Relaxed structures from a DFT study of the reaction O-H* + MoCl5 → O-MoCl4* + HCl (first ligand exchange) on hydroxylated monoclinic HfO2(-111), with 2.3 terminal OH and 2.3 bridging OH per nm²

They can include metastable forms and reference structures, such as a clean host or a free molecule. Learned potentials proposed many of the starting structures, and made any amorphous part.

A slab (Cl5H12Hf36MoO78, net moment 1 μB), relaxed in r2SCAN+rVV10 with the first 45 atoms held:
132
Lattice="11.8704 0 0 -4.9449 11.0328 0 0 0 27.5" pbc="T T F"
H 5.751 0.775 6.004
H 0.148 4.439 6
H 6.411 8.122 6.001
O 6.536 0.742 6.556
O 0.933 4.409 6.553
O 7.196 8.091 6.554
H 7.313 2.317 6.789
H 1.708 5.995 6.787
H -3.897 9.674 6.787
O 7.827 3.063 7.194
O 2.221 6.74 7.193
O -3.384 10.418 7.194
O 10.59 0.437 7.717
O 4.985 4.115 7.717
O -0.62 7.793 7.717
O 4.18 0.523 7.891
O -1.425 4.201 7.891
O 4.84 7.878 7.891
O 1.743 1.992 8.309
Hf 9.5 2.307 8.263
O 8.008 5.67 8.308
Hf 3.895 5.984 8.263
O 2.403 9.348 8.307
Hf -1.71 9.662 8.263
Hf 6.26 0.164 8.485
O 8.253 0.694 8.528
Hf 3.756 2.563 8.468
Hf 0.655 3.841 8.484
O 2.648 4.372 8.528
Hf -1.849 6.241 8.467
Hf 6.92 7.519 8.484
O -2.957 8.05 8.527
Hf 4.416 9.918 8.467
Hf 0.508 0.409 8.787
Hf 6.774 4.087 8.787
Hf 1.168 7.764 8.787
O 5.817 2.115 9.188
O 0.213 5.793 9.187
O 6.478 9.47 9.187
O -0.555 2.245 9.378
O 5.71 5.923 9.378
O 0.105 9.6 9.378
O 8.502 3.201 9.728
O 2.897 6.879 9.728
O -2.708 10.556 9.728
O 3.701 2.785 10.434
O -1.901 6.45 10.434
O 4.365 10.117 10.434
O 6.61 0.146 10.786
O 1.018 3.833 10.79
O 7.278 7.519 10.801
O 0.206 0.292 10.944
O 6.467 3.986 10.946
O 0.859 7.653 10.938
Hf 5.483 1.994 11.311
Hf -0.105 5.65 11.294
Hf 6.15 9.332 11.29
Hf -0.261 2.285 11.548
Hf 0.386 9.636 11.545
O 4.217 0.413 11.587
O -1.379 4.087 11.587
Hf 5.992 5.97 11.589
O 4.88 7.77 11.596
O 9.64 1.661 11.681
Hf 8.519 3.474 11.736
O 4.034 5.371 11.719
O -1.601 9.038 11.679
Hf -2.693 10.866 11.742
Hf 2.905 7.18 11.755
Hf 8.354 0.113 11.973
Hf 2.773 3.796 12.006
Hf -2.84 7.467 11.98
O 1.768 1.8 12.34
O 8.051 5.46 12.325
O 2.41 9.155 12.342
O 7.243 1.947 12.483
O 1.64 5.638 12.51
O -3.984 9.313 12.555
O -1.063 6.668 12.848
O 4.529 2.977 12.864
O 5.206 10.293 12.867
O -0.272 2.575 13.572
O 6.069 6.342 13.627
O 0.347 9.9 13.576
O 8.847 3.509 13.89
O 3.207 7.256 13.937
O -2.391 10.895 13.895
O 8.018 0.002 14.045
O 2.408 3.645 14.094
O -3.197 7.336 14.087
Hf 7.781 5.316 14.416
Hf 1.484 1.706 14.494
Hf 2.101 9.059 14.497
O 5.59 1.377 14.742
Hf -3.587 9.319 14.706
Hf 7.585 1.913 14.79
O 6.528 3.755 14.824
O 0.002 5.067 14.771
Hf 1.995 5.613 14.802
Hf -1.109 6.884 14.812
Hf 5.148 10.598 14.813
O 0.232 0.119 14.906
Hf 4.488 3.223 14.88
O 0.896 7.455 14.988
Hf -1.247 3.472 15.057
Hf 4.943 7.195 15.128
O 6.349 8.743 15.076
Hf -0.602 10.845 15.068
O 4.08 5.266 15.209
O 9.674 1.557 15.394
O -1.62 8.892 15.387
O -2.339 5.338 15.516
O 3.905 9.09 15.498
O 3.249 1.635 15.574
O 0.43 2.694 16.108
O 1.054 10.056 16.097
O 6.688 6.028 16.207
H 0.961 3.429 16.514
H 1.584 10.804 16.505
O 7.301 1.228 16.675
O 1.798 4.988 16.707
O -3.544 9.848 16.924
H -4.293 10.376 17.225
H 8.007 1.296 17.321
H 2.572 4.966 17.28
H -3.475 9.075 17.528
Cl 5.07 3.675 17.56
Cl 4.674 7.182 17.705
Mo 6.63 5.536 17.932
Cl 8.318 3.987 18.076
Cl 8.216 7.219 18.51
Cl 5.912 5.519 20.099

A slab (Cl5H12Hf36MoO78, net moment 1 μB), relaxed in r2SCAN+rVV10 with the first 45 atoms held:
132
Lattice="11.8704 0 0 -4.9449 11.0328 0 0 0 27.5" pbc="T T F"
H 5.751 0.775 6.004
H 0.148 4.439 6
H 6.411 8.122 6.001
O 6.536 0.742 6.556
O 0.933 4.409 6.553
O 7.196 8.091 6.554
H 7.313 2.317 6.789
H 1.708 5.995 6.787
H -3.897 9.674 6.787
O 7.827 3.063 7.194
O 2.221 6.74 7.193
O -3.384 10.418 7.194
O 10.59 0.437 7.717
O 4.985 4.115 7.717
O -0.62 7.793 7.717
O 4.18 0.523 7.891
O -1.425 4.201 7.891
O 4.84 7.878 7.891
O 1.743 1.992 8.309
Hf 9.5 2.307 8.263
O 8.008 5.67 8.308
Hf 3.895 5.984 8.263
O 2.403 9.348 8.307
Hf -1.71 9.662 8.263
Hf 6.26 0.164 8.485
O 8.253 0.694 8.528
Hf 3.756 2.563 8.468
Hf 0.655 3.841 8.484
O 2.648 4.372 8.528
Hf -1.849 6.241 8.467
Hf 6.92 7.519 8.484
O -2.957 8.05 8.527
Hf 4.416 9.918 8.467
Hf 0.508 0.409 8.787
Hf 6.774 4.087 8.787
Hf 1.168 7.764 8.787
O 5.817 2.115 9.188
O 0.213 5.793 9.187
O 6.478 9.47 9.187
O -0.555 2.245 9.378
O 5.71 5.923 9.378
O 0.105 9.6 9.378
O 8.502 3.201 9.728
O 2.897 6.879 9.728
O -2.708 10.556 9.728
O 3.701 2.784 10.433
O -1.901 6.451 10.434
O 4.365 10.121 10.435
O 6.611 0.144 10.788
O 1.018 3.834 10.788
O 7.278 7.52 10.802
O 0.205 0.291 10.945
O 6.468 3.987 10.945
O 0.859 7.653 10.938
Hf 5.484 1.994 11.31
Hf -0.105 5.65 11.294
Hf 6.148 9.333 11.291
Hf -0.26 2.285 11.546
Hf 0.386 9.636 11.545
O 4.218 0.412 11.588
O -1.38 4.087 11.582
Hf 5.992 5.97 11.589
O 4.88 7.769 11.595
O 9.641 1.662 11.687
Hf 8.518 3.476 11.737
O 4.034 5.371 11.716
O -1.601 9.037 11.678
Hf -2.693 10.865 11.741
Hf 2.905 7.178 11.754
Hf 8.353 0.114 11.98
Hf 2.772 3.796 12.002
Hf -2.84 7.466 11.981
O 1.772 1.799 12.335
O 8.05 5.462 12.327
O 2.412 9.154 12.344
O 7.244 1.949 12.481
O 1.639 5.637 12.509
O -3.984 9.312 12.558
O -1.062 6.667 12.85
O 4.531 2.982 12.859
O 5.199 10.287 12.87
O -0.258 2.593 13.564
O 6.068 6.34 13.631
O 0.347 9.89 13.579
O 8.846 3.522 13.891
O 3.206 7.249 13.935
O -2.384 10.895 13.893
O 2.411 3.646 14.091
O -3.194 7.334 14.09
O 3.058 11.03 14.059
Hf 7.781 5.318 14.422
Hf 1.485 1.707 14.488
Hf 2.107 9.052 14.492
O 5.582 1.38 14.733
Hf -3.584 9.318 14.707
Hf 7.594 1.916 14.797
O 6.53 3.753 14.829
O 0.002 5.068 14.77
Hf 1.995 5.611 14.804
Hf -1.108 6.882 14.814
Hf 5.152 10.595 14.815
O 0.236 0.117 14.887
Hf 4.486 3.224 14.872
O 0.897 7.456 14.997
Hf -1.246 3.469 15.053
Hf 4.943 7.194 15.131
O 6.36 8.736 15.096
Hf -0.601 10.849 15.06
O 4.08 5.264 15.215
O 9.694 1.544 15.329
O -1.617 8.891 15.392
O -2.339 5.337 15.528
O 3.908 9.08 15.491
O 3.247 1.637 15.574
O 0.429 2.687 16.104
O 1.073 10.075 16.101
O 6.684 6.026 16.228
H 0.96 3.421 16.514
H 1.621 10.797 16.502
O 7.399 1.371 16.716
O 1.793 4.98 16.707
O -3.524 9.908 16.917
H -4.264 10.456 17.203
H 6.772 1.801 17.309
H 2.564 4.967 17.285
H -3.469 9.151 17.538
Cl 5.088 3.639 17.56
Cl 4.629 7.176 17.699
Mo 6.624 5.581 17.967
Cl 8.315 4.069 18.179
Cl 8.134 7.303 18.564
Cl 5.833 5.524 20.109

A slab (Cl5H12Hf36MoO78, net moment 1 μB), relaxed in r2SCAN+rVV10 with the first 45 atoms held:
132
Lattice="11.8704 0 0 -4.9449 11.0328 0 0 0 27.5" pbc="T T F"
H 5.751 0.775 6.004
H 0.148 4.439 6
H 6.411 8.122 6.001
O 6.536 0.742 6.556
O 0.933 4.409 6.553
O 7.196 8.091 6.554
H 7.313 2.317 6.789
H 1.708 5.995 6.787
H -3.897 9.674 6.787
O 7.827 3.063 7.194
O 2.221 6.74 7.193
O -3.384 10.418 7.194
O 10.59 0.437 7.717
O 4.985 4.115 7.717
O -0.62 7.793 7.717
O 4.18 0.523 7.891
O -1.425 4.201 7.891
O 4.84 7.878 7.891
O 1.743 1.992 8.309
Hf 9.5 2.307 8.263
O 8.008 5.67 8.308
Hf 3.895 5.984 8.263
O 2.403 9.348 8.307
Hf -1.71 9.662 8.263
Hf 6.26 0.164 8.485
O 8.253 0.694 8.528
Hf 3.756 2.563 8.468
Hf 0.655 3.841 8.484
O 2.648 4.372 8.528
Hf -1.849 6.241 8.467
Hf 6.92 7.519 8.484
O -2.957 8.05 8.527
Hf 4.416 9.918 8.467
Hf 0.508 0.409 8.787
Hf 6.774 4.087 8.787
Hf 1.168 7.764 8.787
O 5.817 2.116 9.188
O 0.213 5.793 9.187
O 6.478 9.47 9.187
O -0.556 2.245 9.378
O 5.71 5.923 9.378
O 0.104 9.6 9.378
O 8.502 3.201 9.728
O 2.897 6.879 9.728
O -2.708 10.556 9.728
O 3.69 2.769 10.444
O -1.903 6.429 10.428
O 4.357 10.116 10.427
O 6.608 0.16 10.798
O 1.01 3.817 10.809
O 7.277 7.491 10.774
O 0.202 0.311 10.939
O 6.474 3.973 10.943
O 0.87 7.655 10.939
Hf 5.459 1.997 11.319
Hf -0.098 5.651 11.291
Hf 6.163 9.317 11.275
Hf 5.996 5.946 11.543
Hf 0.389 9.639 11.547
O 4.217 0.414 11.618
Hf -0.273 2.284 11.599
O -1.377 4.092 11.626
O 4.885 7.762 11.591
O 9.617 1.675 11.68
Hf 8.53 3.5 11.744
O 4.024 5.352 11.682
Hf 2.911 7.164 11.749
O -1.583 9.047 11.67
Hf -2.712 10.861 11.752
Hf 8.365 0.103 11.962
Hf 2.769 3.786 12.029
Hf -2.842 7.486 11.958
O 2.431 9.152 12.348
O 1.739 1.799 12.39
O 8.053 5.459 12.355
O 7.237 1.959 12.519
O 1.638 5.621 12.515
O -3.979 9.316 12.471
O -1.034 6.704 12.817
O 5.214 10.331 12.817
O 4.527 2.977 12.892
O 6.001 6.24 13.556
O 0.395 9.91 13.588
O -0.354 2.512 13.655
O 3.207 7.211 13.903
O -2.417 10.859 13.909
O 8.866 3.48 13.963
O -3.174 7.384 14.026
O 2.413 3.65 14.131
O 3.131 11.029 14.072
Hf 1.423 1.68 14.529
Hf 7.741 5.377 14.487
Hf 2.144 9.025 14.49
Hf 7.531 1.957 14.664
O 6.269 8.707 14.702
O 5.598 1.393 14.751
O 6.51 3.776 14.828
O -0.005 5.093 14.769
Hf 1.998 5.605 14.821
Hf -1.092 6.958 14.766
Hf -3.605 9.272 14.804
Hf 5.19 10.445 14.767
Hf 4.465 3.212 14.946
O 0.228 0.059 15.015
Hf 5.006 7.111 15.037
O 0.929 7.449 14.98
Hf -0.627 10.833 15.042
Hf -1.263 3.6 15.178
O 4.061 5.27 15.363
O -1.551 8.942 15.412
O 9.669 1.431 15.536
O -2.324 5.479 15.454
O 3.229 1.6 15.557
O 3.93 8.982 15.569
O 0.425 2.716 16.12
O 6.698 6.367 16.069
O 1.059 9.999 16.059
H 9.652 1.476 16.509
H 7.209 7.105 16.501
H 0.949 3.419 16.58
O 7.322 1.465 16.71
O 1.745 5.024 16.74
O 7.948 8.658 16.708
H 1.345 10.152 16.966
H 2.506 4.969 17.326
H -3.192 8.648 17.332
Cl 5.166 3.281 17.545
Cl 9.239 3.537 17.508
Mo 7.181 1.898 18.39
Cl 5.633 0.362 19.088
Cl 8.9 0.569 19.148
Cl 7.2 3.413 20.084

A slab (H12Hf36O78), relaxed in r2SCAN+rVV10 with the first 45 atoms held:
126
Lattice="11.8704 0 0 -4.9449 11.0328 0 0 0 27.5" pbc="T T F"
H 5.751 0.775 6.004
H 0.148 4.439 6
H 6.411 8.122 6.001
O 6.536 0.742 6.556
O 0.933 4.409 6.553
O 7.196 8.091 6.554
H 7.313 2.317 6.789
H 1.708 5.995 6.787
H -3.897 9.674 6.787
O 7.827 3.063 7.194
O 2.221 6.74 7.193
O -3.384 10.418 7.194
O 10.59 0.437 7.717
O 4.985 4.115 7.717
O -0.62 7.793 7.717
O 4.18 0.523 7.891
O -1.425 4.201 7.891
O 4.84 7.878 7.891
O 1.743 1.992 8.309
Hf 9.5 2.307 8.263
O 8.008 5.67 8.308
Hf 3.895 5.984 8.263
O 2.403 9.348 8.307
Hf -1.71 9.662 8.263
Hf 6.26 0.164 8.485
O 8.253 0.694 8.528
Hf 3.756 2.563 8.468
Hf 0.655 3.841 8.484
O 2.648 4.372 8.528
Hf -1.849 6.241 8.467
Hf 6.92 7.519 8.484
O -2.957 8.05 8.527
Hf 4.416 9.918 8.467
Hf 0.508 0.409 8.787
Hf 6.774 4.087 8.787
Hf 1.168 7.764 8.787
O 5.817 2.116 9.188
O 0.213 5.793 9.187
O 6.478 9.47 9.187
O -0.556 2.245 9.378
O 5.71 5.923 9.378
O 0.104 9.6 9.378
O 8.502 3.201 9.728
O 2.897 6.879 9.728
O -2.708 10.556 9.728
O 3.704 2.774 10.441
O -1.909 6.443 10.428
O 4.367 10.115 10.432
O 6.615 0.176 10.793
O 1.012 3.815 10.796
O 7.271 7.511 10.781
O 0.203 0.299 10.941
O 6.47 3.969 10.941
O 0.855 7.653 10.942
Hf 5.474 1.981 11.287
Hf -0.104 5.66 11.289
Hf 6.161 9.328 11.295
Hf 5.99 5.957 11.545
O 4.215 0.418 11.579
Hf -0.277 2.267 11.558
O -1.376 4.087 11.594
O 4.885 7.768 11.616
Hf 0.397 9.641 11.572
O 9.603 1.68 11.681
Hf 8.53 3.523 11.726
O 4.024 5.347 11.692
O -1.578 9.04 11.702
Hf 2.899 7.186 11.772
Hf -2.69 10.853 11.768
Hf 8.366 0.076 11.972
Hf 2.754 3.795 11.997
Hf -2.85 7.477 11.976
O 8.027 5.484 12.333
O 2.423 9.157 12.33
O 1.757 1.794 12.369
O 7.228 1.962 12.543
O 1.628 5.625 12.497
O -3.971 9.31 12.506
O -1.074 6.663 12.829
O 4.563 2.953 12.891
O 5.216 10.35 12.851
O -0.335 2.479 13.601
O 5.981 6.213 13.575
O 0.395 10.004 13.58
O 8.831 3.565 13.867
O 3.201 7.177 13.925
O -2.409 10.889 13.962
O 2.416 3.666 14.076
O -3.202 7.332 14.067
O 3.098 11.023 14.068
Hf 1.475 1.672 14.518
Hf 7.739 5.391 14.502
Hf 7.604 1.972 14.599
Hf 2.054 9.087 14.604
O -0.024 5.033 14.723
O 6.255 8.755 14.739
Hf 1.978 5.599 14.794
Hf -1.119 6.876 14.79
Hf -3.608 9.293 14.788
Hf 5.14 10.547 14.818
Hf 4.497 3.235 14.852
O 0.879 7.404 14.947
O 0.214 0.101 15.041
O 6.55 3.79 15.004
Hf 4.989 7.157 15.028
O 5.701 1.456 15.072
Hf -1.271 3.472 15.059
Hf -0.532 10.818 15.203
O 4.061 5.236 15.431
O -1.557 8.864 15.358
O 9.46 1.62 15.499
O 3.262 1.718 15.551
O -2.352 5.338 15.585
O 3.938 9.016 15.57
O 0.396 2.705 16.112
O 6.681 6.406 16.094
O 1.074 9.95 16.056
H 0.909 3.457 16.511
H 7.186 7.162 16.49
O 1.677 5.023 16.728
O -3.86 8.72 16.743
H -3.029 8.494 17.169
H 2.463 4.986 17.278
O -0.901 10.78 17.483
H -0.201 10.119 17.633
H -1.727 10.457 17.858

A slab (Cl4H11Hf36MoO78, net moment 1 μB), relaxed in r2SCAN+rVV10 with the first 45 atoms held:
130
Lattice="11.8704 0 0 -4.9449 11.0328 0 0 0 27.5" pbc="T T F"
H 5.751 0.775 6.004
H 0.148 4.439 6
H 6.411 8.122 6.001
O 6.536 0.742 6.556
O 0.933 4.409 6.553
O 7.196 8.091 6.554
H 7.313 2.317 6.789
H 1.708 5.995 6.787
H -3.897 9.674 6.787
O 7.827 3.063 7.194
O 2.221 6.74 7.193
O -3.384 10.418 7.194
O 10.59 0.437 7.717
O 4.985 4.115 7.717
O -0.62 7.793 7.717
O 4.18 0.523 7.891
O -1.425 4.201 7.891
O 4.84 7.878 7.891
O 1.743 1.992 8.309
Hf 9.5 2.307 8.263
O 8.008 5.67 8.308
Hf 3.895 5.984 8.263
O 2.403 9.348 8.307
Hf -1.71 9.662 8.263
Hf 6.26 0.164 8.485
O 8.253 0.694 8.528
Hf 3.756 2.563 8.468
Hf 0.655 3.841 8.484
O 2.648 4.372 8.528
Hf -1.849 6.241 8.467
Hf 6.92 7.519 8.484
O -2.957 8.05 8.527
Hf 4.416 9.918 8.467
Hf 0.508 0.409 8.787
Hf 6.774 4.087 8.787
Hf 1.168 7.764 8.787
O 5.817 2.115 9.188
O 0.213 5.793 9.187
O 6.478 9.47 9.187
O -0.555 2.245 9.378
O 5.71 5.923 9.378
O 0.105 9.6 9.378
O 8.502 3.201 9.728
O 2.897 6.879 9.728
O -2.708 10.556 9.728
O 3.713 2.778 10.432
O -1.894 6.479 10.432
O 4.368 10.142 10.427
O 6.616 0.164 10.81
O 1.016 3.822 10.789
O 7.292 7.534 10.788
O 6.47 3.979 10.946
O 0.854 7.662 10.946
O 0.205 0.296 10.959
Hf 5.5 1.986 11.292
Hf -0.111 5.658 11.296
Hf 6.154 9.33 11.273
O -1.391 4.09 11.518
Hf 5.998 5.977 11.531
O 4.871 7.76 11.52
O 4.22 0.417 11.572
Hf -0.279 2.292 11.593
Hf 0.381 9.649 11.6
O 9.626 1.666 11.715
Hf 8.525 3.514 11.733
O 4.042 5.347 11.719
Hf 2.902 7.168 11.747
O -1.581 9.047 11.725
Hf -2.686 10.873 11.761
Hf 8.357 0.108 11.991
Hf 2.752 3.796 11.972
Hf -2.824 7.47 11.993
O 8.038 5.505 12.317
O 2.406 9.148 12.331
O 1.773 1.803 12.357
O 1.627 5.628 12.49
O -3.973 9.319 12.549
O 7.241 1.965 12.553
O 5.137 10.199 12.843
O 4.53 2.912 12.862
O -1.074 6.62 12.87
O 6.056 6.403 13.546
O -0.273 2.68 13.593
O 0.371 9.99 13.66
O 8.892 3.584 13.82
O 3.243 7.185 13.888
O -2.3 10.887 13.968
O 2.433 3.705 14.053
O -3.126 7.417 14.109
O 3.057 11.014 14.083
Hf 7.771 5.398 14.443
Hf 1.443 1.748 14.483
Hf 2.157 9.024 14.458
O 0.196 0.138 14.583
Hf 7.701 2.03 14.724
O 6.509 3.833 14.703
Hf -3.625 9.389 14.689
Hf 4.514 3.278 14.798
Hf 1.975 5.596 14.801
O 0.915 7.437 14.849
Hf 5.144 10.528 14.776
O -0.03 5.06 14.867
Hf -1.074 6.84 14.871
O 6.366 8.764 15.046
O 5.743 1.495 15.145
Hf 5.018 7.142 15.056
O 9.724 1.438 15.172
Hf -1.371 3.461 15.193
Hf -0.536 10.979 15.24
O 4.092 5.264 15.385
O 3.28 1.761 15.487
O 3.934 8.956 15.544
O -2.374 5.389 15.551
O -1.716 8.926 15.696
O 1.2 9.953 16.042
O 0.394 2.658 16.116
O 6.639 6.209 16.086
O 8.566 3.045 16.418
H 0.918 3.374 16.553
O 1.785 4.976 16.717
H 7.189 6.696 16.727
H 8.132 3.778 16.868
H 1.257 9.762 16.981
Cl -3.872 10.358 17.211
H 2.571 4.942 17.268
O 8.478 7.502 17.528
Cl -0.348 7.154 17.632
Mo -2.174 8.642 17.697
Cl -0.798 10.906 17.798
Cl -2.076 8.884 19.975

A slab (Cl4H11Hf36MoO78, net moment 1 μB), relaxed in r2SCAN+rVV10 with the first 45 atoms held:
130
Lattice="11.8704 0 0 -4.9449 11.0328 0 0 0 27.5" pbc="T T F"
H 5.751 0.775 6.004
H 0.148 4.439 6
H 6.411 8.122 6.001
O 6.536 0.742 6.556
O 0.933 4.409 6.553
O 7.196 8.091 6.554
H 7.313 2.317 6.789
H 1.708 5.995 6.787
H -3.897 9.674 6.787
O 7.827 3.063 7.194
O 2.221 6.74 7.193
O -3.384 10.418 7.194
O 10.59 0.437 7.717
O 4.985 4.115 7.717
O -0.62 7.793 7.717
O 4.18 0.523 7.891
O -1.425 4.201 7.891
O 4.84 7.878 7.891
O 1.743 1.992 8.309
Hf 9.5 2.307 8.263
O 8.008 5.67 8.308
Hf 3.895 5.984 8.263
O 2.403 9.348 8.307
Hf -1.71 9.662 8.263
Hf 6.26 0.164 8.485
O 8.253 0.694 8.528
Hf 3.756 2.563 8.468
Hf 0.655 3.841 8.484
O 2.648 4.372 8.528
Hf -1.849 6.241 8.467
Hf 6.92 7.519 8.484
O -2.957 8.05 8.527
Hf 4.416 9.918 8.467
Hf 0.508 0.409 8.787
Hf 6.774 4.087 8.787
Hf 1.168 7.764 8.787
O 5.817 2.115 9.188
O 0.213 5.793 9.187
O 6.478 9.47 9.187
O -0.555 2.245 9.378
O 5.71 5.923 9.378
O 0.105 9.6 9.378
O 8.502 3.201 9.728
O 2.897 6.879 9.728
O -2.708 10.556 9.728
O 3.709 2.782 10.432
O -1.885 6.481 10.439
O 4.374 10.152 10.419
O 6.613 0.177 10.793
O 1.024 3.841 10.808
O 7.299 7.527 10.801
O 0.205 0.297 10.959
O 6.469 3.986 10.953
O 0.847 7.653 10.952
Hf 5.504 1.986 11.277
Hf -0.107 5.659 11.301
Hf 6.159 9.329 11.267
O 4.213 0.411 11.547
O -1.393 4.089 11.492
O 4.873 7.763 11.485
Hf -0.28 2.301 11.596
Hf 5.983 5.987 11.585
Hf 0.379 9.655 11.589
O 9.637 1.678 11.731
Hf 8.52 3.526 11.738
O 4.029 5.348 11.719
Hf 2.91 7.192 11.728
O -1.575 9.028 11.752
Hf -2.684 10.863 11.762
Hf 8.358 0.122 11.969
Hf 2.756 3.793 11.991
Hf -2.828 7.451 12.004
O 8.021 5.508 12.343
O 2.405 9.178 12.289
O 1.764 1.793 12.35
O 7.242 1.976 12.541
O 1.641 5.645 12.542
O -3.977 9.31 12.553
O 4.515 2.877 12.847
O 5.135 10.199 12.82
O -1.096 6.528 12.901
O -0.243 2.761 13.609
O 6.018 6.407 13.605
O 0.39 10.037 13.64
O 8.909 3.587 13.824
O 3.299 7.264 13.811
O -2.301 10.878 13.959
O 8.009 0.006 14.052
O 2.393 3.682 14.073
O -3.121 7.42 14.121
Hf 2.178 9.061 14.42
Hf 1.475 1.742 14.466
Hf 7.726 5.42 14.463
O 0.205 0.131 14.555
O 0.89 7.478 14.642
Hf 7.722 2.034 14.721
O 6.531 3.806 14.711
Hf 2.058 5.695 14.719
Hf -3.659 9.37 14.68
Hf 5.155 10.542 14.747
Hf 4.535 3.214 14.774
Hf -1.049 6.85 14.884
O 6.344 8.756 15.086
O 5.776 1.454 15.168
O 9.735 1.451 15.175
Hf -1.358 3.478 15.196
O 0.117 5.103 15.153
O 4.12 5.139 15.152
Hf 4.888 7.139 15.2
Hf -0.532 10.955 15.23
O 3.284 1.719 15.494
O -2.348 5.384 15.519
O 3.927 9.06 15.532
O -1.706 8.928 15.695
O 1.17 9.879 16.035
O 0.364 2.54 16.132
O 6.595 6.195 16.132
O 8.604 3.053 16.432
O 2.941 6.72 16.406
H 7.135 6.68 16.778
H 0.357 1.997 16.927
H 8.165 3.788 16.874
H 2.47 7.418 16.874
H 1.343 9.902 16.978
Cl -3.873 10.361 17.242
O -3.343 7.508 17.519
Cl -0.278 7.191 17.618
Mo -2.137 8.659 17.696
Cl -0.781 10.911 17.811
Cl -2.042 8.871 19.98

A slab (Cl4H11Hf36MoO78, net moment 1 μB), relaxed in r2SCAN+rVV10 with the first 45 atoms held:
130
Lattice="11.8704 0 0 -4.9449 11.0328 0 0 0 27.5" pbc="T T F"
H 5.751 0.775 6.004
H 0.148 4.439 6
H 6.411 8.122 6.001
O 6.536 0.742 6.556
O 0.933 4.409 6.553
O 7.196 8.091 6.554
H 7.313 2.317 6.789
H 1.708 5.995 6.787
H -3.897 9.674 6.787
O 7.827 3.063 7.194
O 2.221 6.74 7.193
O -3.384 10.418 7.194
O 10.59 0.437 7.717
O 4.985 4.115 7.717
O -0.62 7.793 7.717
O 4.18 0.523 7.891
O -1.425 4.201 7.891
O 4.84 7.878 7.891
O 1.743 1.992 8.309
Hf 9.5 2.307 8.263
O 8.008 5.67 8.308
Hf 3.895 5.984 8.263
O 2.403 9.348 8.307
Hf -1.71 9.662 8.263
Hf 6.26 0.164 8.485
O 8.253 0.694 8.528
Hf 3.756 2.563 8.468
Hf 0.655 3.841 8.484
O 2.648 4.372 8.528
Hf -1.849 6.241 8.467
Hf 6.92 7.519 8.484
O -2.957 8.05 8.527
Hf 4.416 9.918 8.467
Hf 0.508 0.409 8.787
Hf 6.774 4.087 8.787
Hf 1.168 7.764 8.787
O 5.817 2.115 9.188
O 0.213 5.793 9.187
O 6.478 9.47 9.187
O -0.555 2.245 9.378
O 5.71 5.923 9.378
O 0.105 9.6 9.378
O 8.502 3.201 9.728
O 2.897 6.879 9.728
O -2.708 10.556 9.728
O 3.711 2.775 10.434
O -1.895 6.473 10.431
O 4.366 10.138 10.434
O 6.621 0.165 10.809
O 1.014 3.819 10.793
O 7.286 7.533 10.787
O 6.466 3.973 10.946
O 0.856 7.661 10.943
O 0.205 0.299 10.954
Hf 5.499 1.983 11.292
Hf -0.112 5.657 11.299
Hf 6.153 9.333 11.277
O -1.389 4.09 11.536
Hf 5.997 5.972 11.531
O 4.873 7.764 11.545
O 4.22 0.416 11.566
Hf -0.281 2.29 11.593
Hf 0.385 9.647 11.582
O 9.621 1.667 11.701
Hf 8.523 3.508 11.734
O 4.037 5.345 11.713
Hf 2.902 7.166 11.75
O -1.582 9.046 11.719
Hf -2.688 10.872 11.757
Hf 8.36 0.108 12.003
Hf 2.75 3.794 11.979
Hf -2.829 7.471 11.985
O 8.036 5.499 12.307
O 2.412 9.147 12.336
O 1.764 1.797 12.366
O 1.625 5.628 12.491
O -3.978 9.328 12.546
O 7.241 1.958 12.56
O 4.527 2.909 12.865
O -1.071 6.636 12.867
O 5.176 10.252 12.856
O 6.039 6.36 13.546
O -0.286 2.628 13.606
O 0.38 10.001 13.63
O 8.888 3.578 13.822
O 3.233 7.185 13.895
O -2.326 10.883 13.949
O 2.427 3.701 14.06
O -3.15 7.387 14.088
O 3.049 11.003 14.097
Hf 7.772 5.387 14.438
Hf 1.435 1.74 14.499
Hf 2.154 9.029 14.468
Hf 7.698 2.023 14.736
O 6.507 3.812 14.717
Hf -3.604 9.351 14.705
Hf 4.513 3.267 14.802
Hf 1.965 5.596 14.808
Hf 5.156 10.517 14.8
O 0.243 0.113 14.853
O -0.033 5.06 14.859
Hf -1.087 6.861 14.862
O 0.912 7.443 14.866
Hf 5.014 7.134 15.048
O 6.35 8.742 14.982
O 5.739 1.467 15.148
O 9.718 1.434 15.173
Hf -1.373 3.463 15.2
Hf -0.549 10.943 15.183
O 4.081 5.25 15.391
O 3.276 1.744 15.48
O -2.369 5.396 15.541
O -1.677 8.904 15.602
O 3.934 8.958 15.551
O 0.401 2.685 16.13
O 6.64 6.215 16.057
O 1.15 9.934 16.074
O 8.584 3.055 16.423
H 0.914 3.418 16.552
O 1.761 5.022 16.737
H 7.153 6.557 16.816
H 8.167 3.793 16.881
H 0.995 9.404 16.867
O -3.677 9.534 16.942
H 2.548 4.989 17.287
Cl -0.33 7.513 17.703
Mo -2.312 8.889 17.782
Cl -1.017 10.948 17.769
Cl 8.498 6.832 18.288
Cl -2.481 9.314 20.011
